Relaxed structures from a DFT study of these cases:
- an In vacancy near the interface of amorphous Al2O3 on amorphous In3GaZn2O8
- an In vacancy with added 3 H near the interface of amorphous Al2O3 on amorphous In3GaZn2O8

They can include metastable forms and reference structures, such as a clean host or a free molecule. Learned potentials proposed many of the starting structures, and made any amorphous part.

A periodic cell (Al52Ga10H3In29O158Zn20, charge +2), relaxed in r2SCAN:
272
Lattice="11 0 0 0 11 0 0 0 26.1985" pbc="T T T"
O 0.349 10.134 0.211
In 8.305 3.501 0.305
O 7.518 9.452 0.265
In 2.545 3.782 0.609
O 5.582 7.116 0.627
Zn 6.858 0.201 0.814
Zn 3.544 0.407 0.776
O 9.261 5.177 1.005
Ga 5.741 5.233 1.058
In 3.508 7.476 1.109
In 9.399 9.173 1.083
O 5.967 3.195 1.165
O 1.358 7.791 1.192
O 3.86 5.227 1.444
In 0.107 6.093 1.411
Zn 0.053 2.525 1.561
O 9.191 2.268 1.708
O 3.292 9.728 1.739
O 3.304 2.096 1.939
Zn 1.353 9.762 1.946
O 1.057 4.026 2.301
O 9.454 7.531 2.413
O 5.84 0.151 2.48
O 0.882 0.871 2.534
O 8.851 10.574 2.573
Zn 8.465 5.765 2.668
In 5.329 2.172 2.822
O 6.539 5.627 2.794
O 3.984 7.314 3.183
Ga 10.345 0.196 3.431
Zn 4.102 5.215 3.424
Ga 2.326 1.618 3.479
Zn 8.869 2.818 3.493
O 0.598 6.576 3.643
O 0.24 9.523 3.637
In 4.309 9.54 3.558
O 7.178 2.047 3.96
O 9.45 4.573 4.033
Ga 10.225 7.799 4.098
In 7.28 10.763 4.123
O 3.527 0.44 4.304
O 4.707 3.571 4.272
In 0.662 4.497 4.332
Zn 2.35 7.186 4.287
O 6.163 8.993 4.256
In 6.397 6.941 4.533
O 10.089 1.591 4.57
O 1.791 2.632 4.942
O 2.664 5.349 4.865
O 8.55 7.188 5.007
O 2.942 8.805 5.22
Zn 1.181 9.594 5.362
In 6.341 2.965 5.643
O 8.836 10.248 5.574
O 6.858 5.073 5.802
O 6.316 0.572 5.947
O 10.872 8.174 5.914
In 8.978 5.105 6.042
Zn 4.29 0.603 6.052
In 3.194 3.927 6.194
O 5.097 7.008 6.205
In 9.245 1.114 6.403
O 0.123 4.896 6.351
Zn 1.212 1.653 6.572
O 4.572 2.439 6.705
O 8.165 2.99 6.782
In 8.893 8.465 6.764
O 1.281 10.719 6.898
Zn 0.422 6.643 7.061
In 3.881 8.344 7.091
Zn 5.799 5.639 7.341
O 10.635 1.966 7.634
O 9.375 6.515 7.66
O 4.356 10.382 7.676
O 2.177 2.888 7.797
O 1.84 7.832 7.925
O 7.189 8.835 7.888
In 6.484 10.819 7.878
O 4.223 4.788 8.162
O 8.434 0.494 8.348
Ga 1.034 9.539 8.253
In 8.027 2.553 8.83
In 4.093 2.692 8.771
O 10.284 9.27 8.861
O 6.064 1.797 9.018
In 0.478 3.124 9.117
O 6.629 5.818 9.132
Zn 8.689 5.644 9.232
O 4.434 8.085 9.246
O 9.416 3.89 9.674
In 6.639 7.93 9.661
Zn 2.352 7.519 9.871
O 1.916 9.77 9.905
In 4.028 10.151 9.854
In 9.51 0.039 10.069
O 3.45 1.167 10.13
In 4.742 5.521 10.185
O 6.201 10.061 10.226
O 10.925 1.467 10.438
O 8.617 7.256 10.396
Ga 10.245 8.116 10.382
O 1.936 3.758 10.481
O 0.566 6.918 10.579
Zn 1.597 0.567 10.705
H 6.731 10.699 10.726
O 4.713 3.498 10.792
O 8.024 1.563 10.902
Zn 6.089 2.086 11.044
O 3.164 6.363 11.175
O 9.981 9.593 11.54
Ga 3.135 2.765 11.614
O 6.152 6.85 11.567
In 9.328 2.889 11.843
In 1.425 5.382 11.859
Zn 8.094 6.361 12.085
O 3.991 9.521 12.149
H 4.468 8.629 12.277
O 2.164 1.37 12.385
O 10.89 4.03 12.391
O 8.006 4.51 12.445
O 5.194 1.561 12.701
O 5.524 7.386 12.799
O 3.042 4.087 13.037
Zn 5.107 10.752 13.155
O 10.023 1.456 13.339
O 8.515 7.812 13.303
Ga 9.886 9.078 13.331
Ga 0.849 1.363 13.656
O 0.528 8.272 13.686
In 2.433 9.171 13.658
H 2.569 3.714 13.808
Zn 4.223 5.665 13.771
O 0.945 5.608 14.029
Al 10.948 4.192 14.14
O 5.691 4.291 14.073
O 3.285 7.34 14.108
Ga 5.73 2.465 14.227
Al 7.582 4.356 14.171
O 7.584 2.546 14.42
In 6.877 8.184 14.492
O 1.354 10.812 14.473
O 6.184 10.209 14.571
O 0.99 2.876 14.71
O 9.436 10.028 14.833
O 9.393 4.575 14.872
Al 0.721 7.032 14.97
In 9.028 1.156 15.2
O 7.287 5.833 15.297
O 3.031 9.319 15.709
O 5.148 1.579 15.784
O 10.129 7.258 15.78
O 3.996 5.727 15.973
Al 8.958 5.95 15.967
Al 3.545 7.566 15.954
O 5.519 7.629 15.976
Al 6.032 0.015 16.166
Al 1.768 10.45 16.234
O 1.82 6.834 16.304
Al 9.685 8.969 16.267
O 2.903 3.452 16.403
Al 5.718 5.787 16.394
Al 1.202 2.625 16.539
O 7.992 8.478 16.534
O 10.324 2.071 16.62
O 7.679 0.422 16.693
Al 2.37 5.137 16.692
O 1.961 1.066 16.838
Al 4.454 2.829 16.945
O 0.238 9.661 16.918
O 0.543 4.286 17.048
O 5.737 4.092 17.147
O 5.429 9.843 17.342
Al 9.756 3.532 17.468
O 8.835 5.086 17.48
Al 6.494 8.269 17.462
O 8.013 2.821 17.859
O 6.586 6.355 17.944
O 3.798 7.739 17.886
Al 7.231 4.391 18.114
O 2.539 10.211 18.202
Al 7.841 1.156 18.319
O 4.174 1.921 18.406
Al 4.053 9.393 18.359
O 2.493 5.272 18.457
Al 2.475 1.066 18.693
Al 0.776 9.578 18.664
O 1.361 2.529 18.763
Al 2.647 6.934 18.953
Al 1.066 4.346 19.098
O 6.428 0.541 19.188
O 1.267 7.967 19.179
O 6.777 8.53 19.213
O 9.282 0.823 19.318
O 10.14 3.455 19.252
O 10.097 9.061 19.28
O 10.978 5.712 19.499
O 0.747 0.173 19.557
Al 10.836 1.808 19.552
Al 7.162 6.795 19.666
Al 5.014 1.493 19.945
O 7.46 4.707 19.867
Al 10.614 7.414 19.935
Al 9.378 5.018 20.04
O 8.865 6.789 20.049
O 4.496 9.351 20.143
Al 6.342 9.96 20.311
Al 9.432 10.322 20.274
O 3.302 0.846 20.392
O 3.392 6.771 20.539
O 5.883 6.377 20.843
O 5.841 2.819 20.921
O 1.817 4.273 20.877
O 7.931 10.185 21.096
O 0.401 1.884 21.278
Al 6.064 4.63 21.296
Al 4.781 7.748 21.287
O 5.511 0.343 21.415
Al 0.913 0.17 21.465
Al 3.742 10.451 21.507
Al 2.91 5.473 21.617
O 0.105 7.409 21.65
O 2.029 9.805 21.56
O 9.732 4.66 21.745
O 10.369 10.391 21.749
O 6.142 8.746 21.952
Al 1.357 3.069 22.084
O 4.328 4.558 22.193
Al 6.392 1.691 22.253
Al 1.669 8.138 22.4
Al 0.123 5.749 22.567
O 3.606 8.28 22.581
O 8.087 2.136 22.686
Al 7.537 9.484 22.668
O 7.119 4.771 22.805
O 1.9 6.307 22.787
Al 8.675 3.861 22.911
O 2.752 2.377 22.978
O 0.677 4.057 23.309
O 3.922 10.879 23.335
O 0.961 0.409 23.454
Al 4.101 3.39 23.511
O 8.976 8.85 23.491
Al 10.442 9.981 23.451
O 7.001 10.966 23.642
O 5.543 2.356 23.681
Al 2.599 0.857 23.894
O 0.731 8.792 23.882
O 10.129 5.938 24.016
O 5 6.407 24.07
Al 8.318 1.207 24.231
Al 6.54 5.709 24.223
Al 4.11 7.86 24.205
Al 5.346 10.741 24.384
Al 9.292 7.364 24.486
O 9.766 0.276 24.583
O 9.26 3.497 24.553
O 7.571 7.051 24.836
O 5.356 9.037 24.828
Al 10.955 4.106 24.9
O 3.988 3.398 25.293
Al 0.449 0.713 25.358
O 2.803 8.037 25.361
O 2.278 0.756 25.582
Al 5.658 2.591 25.599
O 6.562 4.553 25.566
Al 1.013 8.444 25.648
O 7.413 1.748 25.659
O 5.142 0.744 25.845
O 0.335 2.462 25.805
Al 6.544 8.155 25.815
O 10.248 7.831 25.887
O 1.036 5.034 25.988

A periodic cell (Al52Ga10H3In29O158Zn20, charge +2), relaxed in r2SCAN:
272
Lattice="11 0 0 0 11 0 0 0 26.1985" pbc="T T T"
O 0.36 10.135 0.215
In 8.313 3.502 0.302
O 7.523 9.449 0.262
In 2.548 3.77 0.602
O 5.59 7.114 0.631
Zn 6.866 0.196 0.821
Zn 3.553 0.396 0.777
O 9.268 5.176 1.012
Ga 5.744 5.229 1.057
In 3.514 7.471 1.109
In 9.402 9.172 1.083
O 5.971 3.188 1.165
O 1.363 7.788 1.195
O 3.862 5.219 1.44
In 0.113 6.091 1.417
Zn 0.054 2.525 1.563
O 9.191 2.268 1.711
O 3.292 9.722 1.748
O 3.304 2.086 1.943
Zn 1.352 9.758 1.95
O 1.058 4.025 2.307
O 9.448 7.533 2.418
O 5.837 0.151 2.483
O 0.875 0.868 2.538
O 8.842 10.574 2.571
Zn 8.458 5.771 2.664
In 5.329 2.169 2.821
O 6.534 5.617 2.798
O 3.978 7.301 3.189
Ga 10.337 0.195 3.43
Zn 4.086 5.202 3.417
Ga 2.323 1.608 3.481
Zn 8.858 2.815 3.493
O 0.23 9.521 3.638
In 4.293 9.53 3.573
O 0.588 6.573 3.651
O 7.173 2.036 3.981
O 9.438 4.569 4.035
Ga 10.212 7.797 4.106
In 7.265 10.75 4.126
O 6.154 8.982 4.243
O 3.51 0.425 4.321
O 4.694 3.56 4.273
In 0.646 4.493 4.334
Zn 2.344 7.177 4.295
In 6.375 6.936 4.533
O 10.078 1.586 4.575
O 1.773 2.621 4.939
O 2.653 5.339 4.862
O 8.533 7.183 5.014
O 2.939 8.79 5.235
Zn 1.175 9.58 5.356
In 6.321 2.96 5.649
O 8.818 10.237 5.573
O 6.832 5.07 5.803
O 10.859 8.168 5.919
O 6.287 0.544 5.965
In 8.959 5.115 6.035
Zn 4.264 0.572 6.08
In 3.171 3.905 6.179
O 5.096 7.038 6.229
In 9.196 1.115 6.39
O 0.106 4.885 6.362
Zn 1.192 1.627 6.558
O 4.553 2.425 6.705
O 8.146 2.997 6.791
In 8.872 8.466 6.777
O 1.319 10.703 6.888
Zn 0.414 6.639 7.071
In 3.852 8.342 7.133
Zn 5.78 5.648 7.339
O 10.619 1.877 7.65
O 9.361 6.514 7.659
O 4.325 10.368 7.748
O 2.147 2.883 7.782
O 1.832 7.824 7.949
O 7.176 8.818 7.934
In 6.441 10.792 7.905
O 4.195 4.784 8.149
Ga 1.03 9.534 8.242
O 8.38 0.502 8.325
In 7.983 2.557 8.84
In 4.071 2.682 8.76
O 10.258 9.269 8.805
O 6.03 1.802 9.051
In 0.438 3.123 9.072
O 6.59 5.827 9.137
Zn 8.645 5.632 9.204
O 4.387 8.047 9.314
O 9.396 3.89 9.658
In 6.596 7.928 9.716
O 1.869 9.779 9.911
In 9.522 0.059 9.989
Zn 2.351 7.611 9.961
In 4 10.168 9.98
O 3.398 1.218 10.128
In 4.671 5.539 10.138
Ga 10.181 8.131 10.337
O 6.195 10.056 10.258
O 10.914 1.487 10.448
O 1.879 3.833 10.433
O 8.579 7.224 10.392
O 0.533 6.955 10.524
Zn 1.59 0.584 10.742
H 6.761 10.697 10.714
O 4.679 3.521 10.79
O 8.013 1.549 10.886
Zn 6.068 2.12 11.073
O 3.125 6.345 11.274
O 9.897 9.615 11.468
Ga 3.067 2.859 11.575
O 6.09 6.717 11.612
In 1.262 5.397 11.775
In 9.341 2.801 11.864
Zn 8.067 6.285 12.058
O 3.833 9.82 12.117
O 2.158 1.47 12.392
O 10.897 3.938 12.416
O 8.033 4.45 12.497
O 5.399 1.575 12.81
O 5.538 7.112 12.932
O 3.107 4.173 13.004
Zn 5.092 10.754 13.068
O 8.46 7.854 13.17
Zn 3.86 6.043 13.28
Ga 9.847 9.104 13.265
O 10.065 1.405 13.364
O 0.509 8.41 13.572
In 2.429 9.365 13.566
Ga 0.888 1.43 13.69
H 2.771 3.831 13.851
O 0.884 5.663 13.908
O 2.858 7.421 14.129
Al 10.997 4.203 14.154
Al 7.731 4.296 14.24
Ga 5.854 2.425 14.367
O 5.825 4.258 14.408
H 7.293 10.425 14.382
O 7.709 2.485 14.47
In 6.945 7.92 14.52
O 1.344 10.888 14.532
O 6.352 10.238 14.587
O 0.994 2.902 14.783
Al 0.926 7.139 14.812
O 9.296 10.024 14.786
O 9.471 4.524 14.948
O 7.43 5.851 15.248
In 9.171 1.172 15.279
O 10.209 7.3 15.631
O 3.088 9.352 15.678
O 3.844 5.699 15.771
O 5.202 1.53 15.884
Al 5.588 5.454 15.862
Al 3.49 7.543 15.949
O 5.487 7.457 15.889
Al 9.085 5.986 15.98
Al 9.695 8.94 16.206
Al 6.094 0.02 16.341
O 1.762 6.845 16.344
Al 1.809 10.451 16.251
O 2.91 3.439 16.453
O 8.002 8.379 16.497
Al 1.227 2.626 16.619
O 7.758 0.42 16.738
O 10.363 2.068 16.733
Al 2.331 5.139 16.683
O 1.986 1.06 16.877
O 0.227 9.675 16.889
Al 4.446 2.821 17.001
O 5.694 4.123 17.125
O 0.554 4.301 17.07
O 5.452 9.72 17.292
Al 6.487 8.075 17.449
Al 9.756 3.575 17.49
O 8.893 5.149 17.497
O 7.989 2.904 17.833
O 3.803 7.705 17.854
O 6.668 6.342 18.028
Al 7.203 4.542 18.086
O 2.555 10.179 18.193
Al 7.861 1.238 18.343
Al 4.069 9.35 18.341
O 4.164 1.913 18.449
O 2.505 5.266 18.454
Al 0.772 9.568 18.645
Al 2.471 1.045 18.721
O 1.374 2.538 18.765
Al 2.651 6.924 18.944
O 6.416 0.551 19.127
Al 1.077 4.359 19.109
O 1.277 7.97 19.182
O 6.791 8.535 19.195
O 9.283 0.859 19.344
O 10.149 3.468 19.266
O 10.106 9.067 19.282
O 0.762 0.177 19.535
Al 10.846 1.823 19.548
O 10.989 5.719 19.522
Al 7.195 6.823 19.709
O 7.488 4.692 19.888
Al 5.014 1.485 19.968
Al 10.627 7.42 19.955
Al 9.382 5.023 20.062
O 8.889 6.802 20.117
O 4.505 9.341 20.125
Al 6.355 9.951 20.281
Al 9.44 10.336 20.267
O 3.295 0.827 20.419
O 3.411 6.769 20.53
O 5.858 2.804 20.932
O 1.834 4.275 20.883
O 5.91 6.376 20.874
O 7.937 10.198 21.08
O 0.425 1.883 21.27
Al 6.102 4.622 21.287
Al 4.799 7.74 21.281
O 5.532 0.331 21.392
Al 0.934 0.17 21.453
Al 3.752 10.42 21.51
Al 2.936 5.471 21.615
O 2.032 9.792 21.559
O 0.125 7.413 21.666
O 10.382 10.402 21.74
O 9.756 4.654 21.762
O 6.156 8.75 21.939
Al 1.375 3.069 22.087
O 4.349 4.553 22.191
Al 6.41 1.674 22.259
Al 1.682 8.136 22.404
Al 0.147 5.747 22.573
O 3.627 8.29 22.575
O 8.105 2.129 22.692
Al 7.55 9.487 22.651
O 7.137 4.76 22.814
O 1.928 6.308 22.788
Al 8.69 3.853 22.916
O 2.769 2.374 22.977
O 0.703 4.057 23.318
O 3.94 10.877 23.329
Al 10.458 9.985 23.442
O 0.975 0.409 23.45
Al 4.12 3.385 23.507
O 8.988 8.854 23.48
O 7.01 10.967 23.631
O 5.556 2.343 23.685
Al 2.615 0.853 23.887
O 0.743 8.795 23.886
O 10.158 5.942 24.027
O 5.011 6.406 24.078
Al 8.33 1.2 24.235
Al 6.552 5.706 24.221
Al 4.119 7.858 24.203
Al 5.359 10.737 24.384
Al 9.306 7.367 24.48
O 9.782 0.274 24.583
O 9.277 3.499 24.56
O 7.585 7.049 24.832
O 5.367 9.034 24.826
Al 10.968 4.117 24.901
O 4 3.392 25.292
Al 0.465 0.712 25.357
O 2.812 8.038 25.361
O 2.295 0.748 25.577
Al 5.667 2.58 25.6
O 6.572 4.554 25.571
Al 1.02 8.446 25.649
O 7.425 1.743 25.66
O 5.153 0.735 25.849
O 0.357 2.463 25.81
Al 6.553 8.149 25.812
O 10.253 7.836 25.888
O 1.047 5.037 25.996

A periodic cell (Al52Ga10H3In29O158Zn20, charge +2), relaxed in r2SCAN:
272
Lattice="11 0 0 0 11 0 0 0 26.1985" pbc="T T T"
O 0.347 10.128 0.207
In 8.289 3.519 0.314
O 7.516 9.464 0.251
In 2.533 3.785 0.6
O 5.567 7.12 0.617
Zn 6.881 0.216 0.829
Zn 3.553 0.4 0.783
O 9.242 5.193 1.011
Ga 5.726 5.237 1.064
In 3.494 7.475 1.113
In 9.386 9.164 1.087
O 5.955 3.203 1.159
O 1.344 7.782 1.193
O 3.843 5.232 1.431
In 0.094 6.087 1.427
Zn 0.038 2.551 1.562
O 9.18 2.281 1.707
O 3.271 9.721 1.734
O 3.276 2.106 1.918
Zn 1.334 9.754 1.95
O 1.03 4.059 2.299
O 9.407 7.539 2.424
O 5.807 0.164 2.458
O 0.848 0.882 2.506
O 8.806 10.595 2.539
Zn 8.434 5.773 2.676
In 5.3 2.18 2.812
O 6.511 5.628 2.797
O 3.94 7.306 3.188
Ga 10.309 0.212 3.391
Zn 4.053 5.222 3.418
Ga 2.287 1.633 3.455
Zn 8.838 2.822 3.495
O 0.181 9.529 3.608
In 4.266 9.534 3.566
O 0.545 6.589 3.655
O 7.144 2.061 3.945
O 9.409 4.576 4.042
Ga 10.156 7.8 4.119
In 7.238 10.756 4.101
O 4.666 3.58 4.249
O 6.131 8.978 4.204
O 3.467 0.437 4.269
In 0.618 4.509 4.341
Zn 2.302 7.191 4.295
In 6.352 6.937 4.547
O 10.041 1.572 4.562
O 1.739 2.646 4.905
O 2.62 5.356 4.862
O 8.492 7.186 5.026
O 2.894 8.815 5.215
Zn 1.124 9.587 5.326
In 6.295 2.979 5.624
O 8.743 10.222 5.59
O 6.798 5.084 5.836
O 6.231 0.552 5.872
O 10.8 8.183 5.919
Zn 4.208 0.604 6.021
In 8.923 5.096 6.057
In 3.153 3.932 6.188
O 5.075 7.055 6.233
In 9.197 1.089 6.394
O 0.067 4.903 6.361
Zn 1.144 1.663 6.532
O 4.535 2.43 6.664
O 8.096 2.967 6.774
In 8.818 8.461 6.817
O 1.131 10.733 6.838
Zn 0.368 6.647 7.064
In 3.818 8.371 7.109
Zn 5.757 5.687 7.383
O 10.565 2 7.596
O 2.126 2.875 7.737
O 9.281 6.501 7.674
O 4.284 10.42 7.653
In 6.413 10.812 7.788
O 1.765 7.843 7.895
O 7.133 8.862 8
O 4.183 4.743 8.106
Ga 0.917 9.538 8.186
O 8.374 0.465 8.321
In 4.048 2.627 8.719
In 7.967 2.518 8.828
O 10.172 9.239 8.826
O 6.008 1.692 9.004
In 0.415 3.153 9.061
O 6.473 5.857 9.248
O 4.378 8.166 9.222
Zn 8.572 5.64 9.251
O 9.325 3.896 9.653
In 6.517 7.97 9.772
O 1.775 9.787 9.817
Zn 2.258 7.651 9.892
In 3.917 10.182 9.892
In 9.476 0.033 10.048
O 3.317 1.194 10.039
In 4.551 5.438 10.138
O 1.869 3.864 10.348
O 10.868 1.489 10.399
O 8.542 7.225 10.418
Ga 10.159 8.094 10.363
H 6.768 10.789 10.515
O 0.511 6.953 10.612
O 6.13 10.06 10.566
Zn 1.533 0.548 10.7
O 4.674 3.417 10.749
O 8.014 1.55 10.858
Zn 6.007 1.982 11.045
O 3.125 6.468 11.095
Ga 2.982 2.862 11.54
O 9.915 9.573 11.531
In 9.331 2.857 11.819
O 6.187 7.19 11.797
In 1.438 5.421 11.86
O 3.649 9.819 11.986
Zn 8.072 6.323 12.111
O 2.102 1.433 12.317
O 10.868 4.029 12.373
O 7.959 4.467 12.497
Zn 5.428 10.197 12.603
O 5.558 1.142 12.708
O 2.893 4.158 12.842
O 5.851 8.155 12.862
O 10.054 1.402 13.317
Ga 9.944 9.056 13.312
H 4.244 7.494 13.412
O 8.72 7.643 13.404
Ga 0.889 1.432 13.643
In 2.479 9.348 13.561
O 0.607 8.362 13.747
O 0.876 5.671 14.015
O 3.456 7.412 13.984
Al 10.968 4.204 14.11
Ga 5.885 2.114 14.198
O 5.715 3.95 14.19
Al 7.58 4.215 14.214
Zn 3.947 4.774 14.189
H 7.374 10.45 14.439
O 7.706 2.418 14.495
O 1.339 10.889 14.51
In 7.08 8.012 14.603
O 6.452 10.213 14.652
O 0.884 2.868 14.787
O 9.357 9.985 14.818
O 9.407 4.511 14.908
Al 0.693 7.077 14.966
In 9.224 1.168 15.256
O 7.282 5.768 15.298
O 3.052 9.317 15.652
O 10.145 7.245 15.848
O 5.232 1.492 15.861
O 4.028 5.705 15.917
Al 3.608 7.588 15.894
Al 8.997 5.894 15.961
O 5.556 7.61 15.988
O 1.905 6.845 16.192
Al 1.809 10.467 16.213
Al 6.136 0.015 16.316
Al 9.701 8.968 16.295
O 2.954 3.47 16.363
Al 5.739 5.776 16.433
Al 1.235 2.624 16.562
O 8.016 8.448 16.587
Al 2.343 5.141 16.694
O 7.808 0.381 16.753
O 10.388 2.036 16.772
O 2.024 1.077 16.853
Al 4.499 2.802 16.929
O 0.254 9.682 16.902
O 0.585 4.307 17.065
O 5.747 4.096 17.186
O 5.457 9.797 17.361
Al 9.784 3.541 17.499
O 8.85 5.085 17.499
Al 6.506 8.234 17.504
O 8.038 2.822 17.882
O 3.825 7.722 17.863
O 6.6 6.351 17.968
Al 7.25 4.382 18.142
O 2.567 10.198 18.184
Al 7.902 1.161 18.358
O 4.2 1.935 18.411
O 2.517 5.29 18.446
Al 4.067 9.371 18.369
Al 2.508 1.068 18.696
Al 0.803 9.59 18.65
O 1.406 2.547 18.766
Al 2.681 6.941 18.961
Al 1.098 4.355 19.114
O 6.45 0.535 19.163
O 1.293 7.971 19.152
O 6.802 8.516 19.241
O 10.177 3.468 19.27
O 10.123 9.071 19.271
O 9.316 0.835 19.37
O 0.789 0.183 19.543
Al 10.874 1.812 19.543
O 0.007 5.723 19.497
Al 7.19 6.783 19.701
Al 5.041 1.495 19.945
O 7.487 4.718 19.886
Al 10.643 7.423 19.93
Al 9.411 5.027 20.052
O 8.896 6.796 20.057
O 4.513 9.34 20.145
Al 6.36 9.953 20.323
Al 9.453 10.316 20.288
O 3.333 0.839 20.385
O 3.413 6.772 20.548
O 5.869 2.816 20.924
O 1.837 4.284 20.884
O 5.901 6.373 20.863
O 7.95 10.184 21.101
O 0.43 1.886 21.271
Al 6.077 4.625 21.315
Al 4.801 7.745 21.311
O 5.539 0.341 21.402
Al 0.933 0.174 21.468
Al 3.761 10.448 21.508
Al 2.927 5.48 21.634
O 0.133 7.417 21.642
O 2.046 9.807 21.553
O 9.756 4.664 21.749
O 10.396 10.385 21.749
O 6.157 8.755 21.961
Al 1.369 3.075 22.089
O 4.341 4.553 22.193
Al 6.415 1.683 22.264
Al 1.682 8.148 22.409
Al 0.135 5.76 22.579
O 3.615 8.292 22.586
O 8.106 2.15 22.686
Al 7.549 9.499 22.68
O 7.135 4.778 22.814
O 1.913 6.314 22.799
Al 8.693 3.877 22.92
O 2.761 2.376 22.976
O 0.688 4.063 23.315
O 3.941 10.89 23.325
O 0.976 0.408 23.447
Al 4.111 3.385 23.511
O 8.986 8.864 23.495
Al 10.456 9.991 23.456
O 7.011 10.99 23.636
O 5.554 2.359 23.679
Al 2.611 0.855 23.893
O 0.738 8.794 23.884
O 10.108 5.944 24.001
O 5.005 6.419 24.042
Al 8.342 1.24 24.242
Al 6.542 5.721 24.226
Al 4.112 7.867 24.213
Al 5.358 10.752 24.389
Al 9.286 7.372 24.488
O 9.782 0.291 24.581
O 9.272 3.481 24.561
O 7.566 7.066 24.836
O 5.357 9.047 24.826
Al 10.967 4.085 24.907
O 3.987 3.4 25.287
Al 0.465 0.707 25.37
O 2.799 8.035 25.362
O 2.29 0.737 25.578
Al 5.655 2.591 25.602
O 6.558 4.566 25.567
O 7.416 1.759 25.662
Al 1.008 8.44 25.653
O 5.143 0.753 25.843
O 0.362 2.459 25.809
Al 6.538 8.165 25.821
O 10.243 7.831 25.887
O 1.024 5.04 25.984
